Relaxed structures: P4/nmm CuMnAs(100) on P63/mmc Zr2InN(0001)

3 cells of CuMnAs(100) on 8 of Zr2InN(0001), with [001] along [11-20]; the film is strained by +4.8% and +0.4% in the plane and −2.9% along its normal. The learned potential PET-MAD placed the film on the substrate, for up to three pairs of terminations. DFT then relaxed up to 6 Å on each side of the interface, with the rest of the substrate held and the rest of the film rigid, and the same atoms of each slab alone.

The interface (21 As, 21 Cu, 16 In, 21 Mn, 16 N and 32 Zr atoms), relaxed in r2SCAN+rVV10:
127
Lattice="6.5708 0 0 0 11.3809 0 0 0 40.32" pbc="T T F"
In 3.281 1.886 7.24
In 6.566 1.886 7.24
In 1.638 4.731 7.24
In 4.923 4.731 7.24
In 3.281 7.576 7.24
In 6.566 7.576 7.24
In 1.638 10.421 7.24
In 4.923 10.421 7.24
Zr 1.64 0.948 9.734
Zr 4.926 0.948 9.734
Zr 3.283 3.793 9.734
Zr 6.568 3.793 9.734
Zr 1.64 6.639 9.734
Zr 4.926 6.639 9.734
Zr 3.283 9.484 9.734
Zr 6.568 9.484 9.734
N 0 0 10.956
N 3.285 0 10.956
N 1.642 2.845 10.956
N 4.928 2.845 10.956
N 0 5.69 10.956
N 3.285 5.69 10.956
N 1.642 8.535 10.956
N 4.928 8.535 10.956
Zr 0 1.897 12.227
Zr 3.285 1.897 12.227
Zr 1.643 4.742 12.227
Zr 4.928 4.742 12.227
Zr 0 7.587 12.227
Zr 3.285 7.587 12.227
Zr 1.643 10.432 12.227
Zr 4.928 10.432 12.227
In 1.643 0.948 14.695
In 4.928 0.948 14.695
In 0 3.794 14.695
In 3.285 3.794 14.695
In 1.643 6.639 14.695
In 4.928 6.639 14.695
In 0 9.484 14.695
In 3.285 9.484 14.695
Zr 3.268 1.882 17.169
Zr 6.548 1.884 17.156
Zr 1.629 4.718 17.158
Zr 4.897 4.73 17.164
Zr 3.26 7.587 17.184
Zr 6.546 7.583 17.164
Zr 1.635 10.429 17.18
Zr 4.902 10.435 17.18
N 6.536 0.005 18.422
N 1.637 2.812 18.409
N 4.879 2.857 18.417
N 3.251 5.672 18.395
N 6.56 5.699 18.355
N 1.631 8.541 18.405
N 4.88 8.5 18.395
N 3.283 11.358 18.465
Zr 6.551 3.795 19.614
Zr 6.51 9.47 19.604
Zr 1.595 0.933 19.658
Zr 4.917 1.007 19.686
Zr 3.233 3.795 19.715
Zr 4.909 6.547 19.686
Zr 1.612 6.631 19.651
Zr 3.298 9.458 19.754
As 3.089 1.843 21.834
Cu 5.251 10.784 21.816
Cu 4.982 3.868 21.868
As 3.088 5.776 21.869
Cu 5.3 8.065 21.872
Mn 0.363 1.936 22.048
Mn 0.414 5.674 22.067
Mn 0.854 9.494 22.292
As 3.225 9.459 22.396
Mn 2.56 3.8 23.599
Cu 4.754 1.865 23.73
Cu 4.775 5.764 23.739
As 6.561 0.04 23.889
Mn 2.555 0.072 23.853
As 6.528 3.797 23.85
Mn 2.563 7.51 23.889
As 0.02 7.564 23.936
Cu 4.971 9.482 24.07
Cu 4.809 3.79 25.644
Cu 4.801 0.05 25.712
Mn 0.536 1.912 25.704
As 3.11 1.931 25.658
As 3.115 5.647 25.671
Mn 0.543 5.669 25.71
Cu 4.8 7.538 25.723
Mn 0.567 9.492 25.754
As 3.115 9.486 25.784
Cu 4.849 1.895 27.55
As 0.014 3.792 27.55
Mn 2.617 3.792 27.55
Cu 4.849 5.689 27.55
As 0.014 7.586 27.55
Mn 2.617 7.586 27.55
Cu 4.849 9.483 27.55
As 0.014 11.38 27.55
Mn 2.617 11.38 27.55
Mn 0.511 1.895 29.384
As 3.115 1.895 29.384
Cu 4.849 3.792 29.384
Mn 0.511 5.689 29.384
As 3.115 5.689 29.384
Cu 4.849 7.586 29.384
Mn 0.511 9.483 29.384
As 3.115 9.483 29.384
Cu 4.849 11.38 29.384
Cu 4.849 1.895 31.218
As 0.014 3.792 31.218
Mn 2.617 3.792 31.218
Cu 4.849 5.689 31.218
As 0.014 7.586 31.218
Mn 2.617 7.586 31.218
Cu 4.849 9.483 31.218
As 0.014 11.38 31.218
Mn 2.617 11.38 31.218
Mn 0.511 1.895 33.051
As 3.115 1.895 33.051
Cu 4.849 3.792 33.051
Mn 0.511 5.689 33.051
As 3.115 5.689 33.051
Cu 4.849 7.586 33.051
Mn 0.511 9.483 33.051
As 3.115 9.483 33.051
Cu 4.849 11.38 33.051

The strained slab of P4/nmm CuMnAs(100) alone (21 As, 21 Cu and 21 Mn atoms), relaxed in r2SCAN+rVV10:
63
Lattice="6.5708 0 0 0 11.3809 0 0 0 25.6" pbc="T T F"
As 3.218 1.887 7.164
As 3.218 5.681 7.164
As 3.218 9.475 7.164
Cu 4.681 3.784 7.526
Cu 4.681 7.578 7.526
Cu 4.681 11.371 7.526
Mn 0.755 1.888 7.579
Mn 0.755 5.682 7.579
Mn 0.755 9.475 7.579
Mn 2.568 3.785 9.043
Mn 2.568 7.578 9.043
Mn 2.568 11.372 9.043
As 6.539 3.785 9.087
As 6.539 7.578 9.087
As 6.539 11.372 9.087
Cu 4.768 1.887 9.187
Cu 4.768 5.681 9.187
Cu 4.768 9.475 9.187
Mn 0.514 1.888 10.961
As 3.07 1.888 10.975
Cu 4.813 3.784 10.977
Mn 0.514 5.681 10.961
As 3.07 5.681 10.975
Cu 4.813 7.578 10.977
Mn 0.514 9.475 10.961
As 3.07 9.475 10.975
Cu 4.813 11.372 10.977
Cu 4.832 1.888 12.8
Mn 2.6 3.784 12.8
As 6.567 3.784 12.8
Cu 4.832 5.681 12.8
Mn 2.6 7.578 12.8
As 6.567 7.578 12.8
Cu 4.832 9.475 12.8
Mn 2.6 11.372 12.8
As 6.567 11.372 12.8
Mn 0.494 1.888 14.634
As 3.098 1.888 14.634
Cu 4.832 3.784 14.634
Mn 0.494 5.681 14.634
As 3.098 5.681 14.634
Cu 4.832 7.578 14.634
Mn 0.494 9.475 14.634
As 3.098 9.475 14.634
Cu 4.832 11.372 14.634
Cu 4.832 1.888 16.468
Mn 2.6 3.784 16.468
As 6.567 3.784 16.468
Cu 4.832 5.681 16.468
Mn 2.6 7.578 16.468
As 6.567 7.578 16.468
Cu 4.832 9.475 16.468
Mn 2.6 11.372 16.468
As 6.567 11.372 16.468
Mn 0.494 1.888 18.301
As 3.098 1.888 18.301
Cu 4.832 3.784 18.301
Mn 0.494 5.681 18.301
As 3.098 5.681 18.301
Cu 4.832 7.578 18.301
Mn 0.494 9.475 18.301
As 3.098 9.475 18.301
Cu 4.832 11.372 18.301

The interface (21 As, 21 Cu, 16 In, 21 Mn, 16 N and 32 Zr atoms), relaxed in r2SCAN+rVV10:
127
Lattice="6.5708 0 0 0 11.3809 0 0 0 40.32" pbc="T T F"
Zr 0.009 1.895 7.252
Zr 3.295 1.895 7.252
Zr 1.652 4.74 7.252
Zr 4.937 4.74 7.252
Zr 0.009 7.585 7.252
Zr 3.295 7.585 7.252
Zr 1.652 10.43 7.252
Zr 4.937 10.43 7.252
N 0.006 -0.001 8.549
N 3.291 -0.001 8.549
N 1.649 2.844 8.549
N 4.934 2.844 8.549
N 0.006 5.69 8.549
N 3.291 5.69 8.549
N 1.649 8.535 8.549
N 4.934 8.535 8.549
Zr 1.647 0.948 9.739
Zr 4.933 0.948 9.739
Zr 0.004 3.793 9.739
Zr 3.29 3.793 9.739
Zr 1.647 6.638 9.739
Zr 4.933 6.638 9.739
Zr 0.004 9.483 9.739
Zr 3.29 9.483 9.739
In 0 1.897 12.205
In 3.285 1.897 12.205
In 1.643 4.742 12.205
In 4.928 4.742 12.205
In 0 7.587 12.205
In 3.285 7.587 12.205
In 1.643 10.432 12.205
In 4.928 10.432 12.205
Zr 1.643 0.948 14.673
Zr 4.928 0.948 14.673
Zr 0 3.794 14.673
Zr 3.285 3.794 14.673
Zr 1.643 6.639 14.673
Zr 4.928 6.639 14.673
Zr 0 9.484 14.673
Zr 3.285 9.484 14.673
N 0.01 0.005 15.927
N 1.639 2.848 15.926
N 4.933 2.847 15.932
N 3.281 5.699 15.925
N 6.566 5.68 15.93
N 1.627 8.54 15.936
N 4.933 8.534 15.926
N 3.287 11.369 15.926
Zr 0.004 1.903 17.196
Zr 3.283 1.886 17.154
Zr 1.65 4.739 17.175
Zr 4.904 4.752 17.189
Zr 3.277 7.608 17.16
Zr 6.557 7.556 17.201
Zr 1.65 10.426 17.228
Zr 4.95 10.433 17.17
In 4.971 0.947 19.566
In 6.552 3.817 19.592
In 1.667 6.619 19.58
In 6.484 9.392 19.609
In 1.735 0.961 19.677
In 3.285 3.733 19.674
In 4.786 6.626 19.734
In 3.322 9.565 19.693
Cu 2.26 2.851 22.03
Cu 2.259 10.373 22.033
As 0.551 0.92 22.14
As 0.445 4.686 22.111
Mn 4.432 4.803 22.053
Cu 2.099 6.614 22.149
Mn 4.428 8.425 22.065
As 0.457 8.546 22.126
Mn 4.504 0.913 22.215
Mn 6.447 6.612 23.842
Cu 2.269 0.918 23.903
As 3.962 2.844 23.876
Mn 6.535 2.816 23.852
Cu 2.214 4.693 23.9
As 3.883 6.611 23.885
Cu 2.223 8.531 23.913
As 3.97 10.377 23.886
Mn 6.547 10.412 23.863
As 0.481 0.922 25.726
Mn 4.484 0.92 25.709
Cu 2.204 2.811 25.717
As 0.472 4.711 25.717
Mn 4.47 4.714 25.724
Cu 2.167 6.61 25.718
As 0.471 8.511 25.72
Mn 4.472 8.506 25.73
Cu 2.206 10.413 25.721
Cu 2.218 0.92 27.561
As 3.953 2.817 27.561
Mn 6.556 2.817 27.561
Cu 2.218 4.713 27.561
As 3.953 6.61 27.561
Mn 6.556 6.61 27.561
Cu 2.218 8.507 27.561
As 3.953 10.404 27.561
Mn 6.556 10.404 27.561
As 0.483 0.92 29.394
Mn 4.45 0.92 29.394
Cu 2.218 2.817 29.394
As 0.483 4.713 29.394
Mn 4.45 4.713 29.394
Cu 2.218 6.61 29.394
As 0.483 8.507 29.394
Mn 4.45 8.507 29.394
Cu 2.218 10.404 29.394
Cu 2.218 0.92 31.228
As 3.953 2.817 31.228
Mn 6.556 2.817 31.228
Cu 2.218 4.713 31.228
As 3.953 6.61 31.228
Mn 6.556 6.61 31.228
Cu 2.218 8.507 31.228
As 3.953 10.404 31.228
Mn 6.556 10.404 31.228
As 0.483 0.92 33.062
Mn 4.45 0.92 33.062
Cu 2.218 2.817 33.062
As 0.483 4.713 33.062
Mn 4.45 4.713 33.062
Cu 2.218 6.61 33.062
As 0.483 8.507 33.062
Mn 4.45 8.507 33.062
Cu 2.218 10.404 33.062
